Relaxed crystal structures

Li4BeCl6 (Cc), relaxed in r2SCAN+rVV10:
{"group": "Cc", "cell": {"a": 11.727, "b": 6.727, "c": 11.733, "beta": 110.26}, "sites": [["Li", "4a", 0, 0.0774, 0], ["Li", "4a", 0.1388, 0.2861, 0.3449], ["Li", "4a", 0.3249, 0.3884, 0.693], ["Li", "4a", 0.3502, 0.1072, 0.0051], ["Be", "4a", 0.0754, 0.2322, 0.7572], ["Cl", "4a", 0.1265, 0.4762, 0.6869], ["Cl", "4a", 0.139, 0.014, 0.2032], ["Cl", "4a", 0.1452, 0.2529, 0.9393], ["Cl", "4a", 0.3273, 0.2448, 0.5089], ["Cl", "4a", 0.3932, 0.2716, 0.1989], ["Cl", "4a", 0.4539, 0.2732, 0.887]]}

NdBi2O4Cl (P4/mmm), relaxed in r2SCAN+rVV10:
{"group": "P4/mmm", "cell": {"a": 3.912, "c": 8.978}, "sites": [["Nd", "1a", 0, 0, 0], ["Bi", "2h", 0.5, 0.5, 0.2841], ["O", "4i", 0, 0.5, 0.1636], ["Cl", "1b", 0, 0, 0.5]]}

TbMoO4Cl (C2/m), relaxed in r2SCAN+rVV10:
{"group": "C2/m", "cell": {"a": 10.234, "b": 7.223, "c": 6.806, "beta": 107.24}, "sites": [["Tb", "4i", 0.2222, 0, 0.1082], ["Mo", "4i", 0.3629, 0, 0.7312], ["O", "4i", 0.296, 0, 0.4649], ["O", "4i", 0.4583, 0, 0.1999], ["O", "8j", 0.1999, 0.3111, 0.1532], ["Cl", "4i", 0.0082, 0, 0.7601]]}

Cs2NaTbCl6 (Fm-3m), relaxed in r2SCAN+rVV10:
{"group": "Fm-3m", "cell": {"a": 10.658}, "sites": [["Cs", "8c", 0.25, 0.25, 0.25], ["Na", "4a", 0, 0, 0], ["Tb", "4b", 0.5, 0.5, 0.5], ["Cl", "24e", 0.2535, 0, 0]]}

KCl (Fm-3m), relaxed in r2SCAN+rVV10:
{"group": "Fm-3m", "cell": {"a": 6.235}, "sites": [["K", "4a", 0, 0, 0], ["Cl", "4b", 0.5, 0.5, 0.5]]}

Sb3O4Cl (P2/c), relaxed in r2SCAN+rVV10:
{"group": "P2/c", "cell": {"a": 9.735, "b": 5.253, "c": 5.588, "beta": 94.72}, "sites": [["Sb", "2e", 0, 0.1872, 0.25], ["Sb", "4g", 0.2945, 0.2895, 0.7014], ["O", "4g", 0.1166, 0.0832, 0.6018], ["O", "4g", 0.2101, 0.4685, 0.9612], ["Cl", "2f", 0.5, 0.2943, 0.25]]}

Nd5O4(TeO3)2Cl3 (C2/m), relaxed in r2SCAN+rVV10:
{"group": "C2/m", "cell": {"a": 12.734, "b": 5.635, "c": 10.069, "beta": 91.27}, "sites": [["Nd", "2a", 0, 0, 0], ["Nd", "4i", 0.2926, 0, 0.107], ["Nd", "4i", 0.3955, 0, 0.7663], ["Te", "4i", 0.081, 0, 0.6703], ["Cl", "2d", 0, 0.5, 0.5], ["Cl", "4i", 0.1673, 0, 0.3542], ["O", "4i", 0.2208, 0, 0.7178], ["O", "8j", 0.0492, 0.2421, 0.7946], ["O", "8j", 0.1465, 0.2531, 0.0587]]}
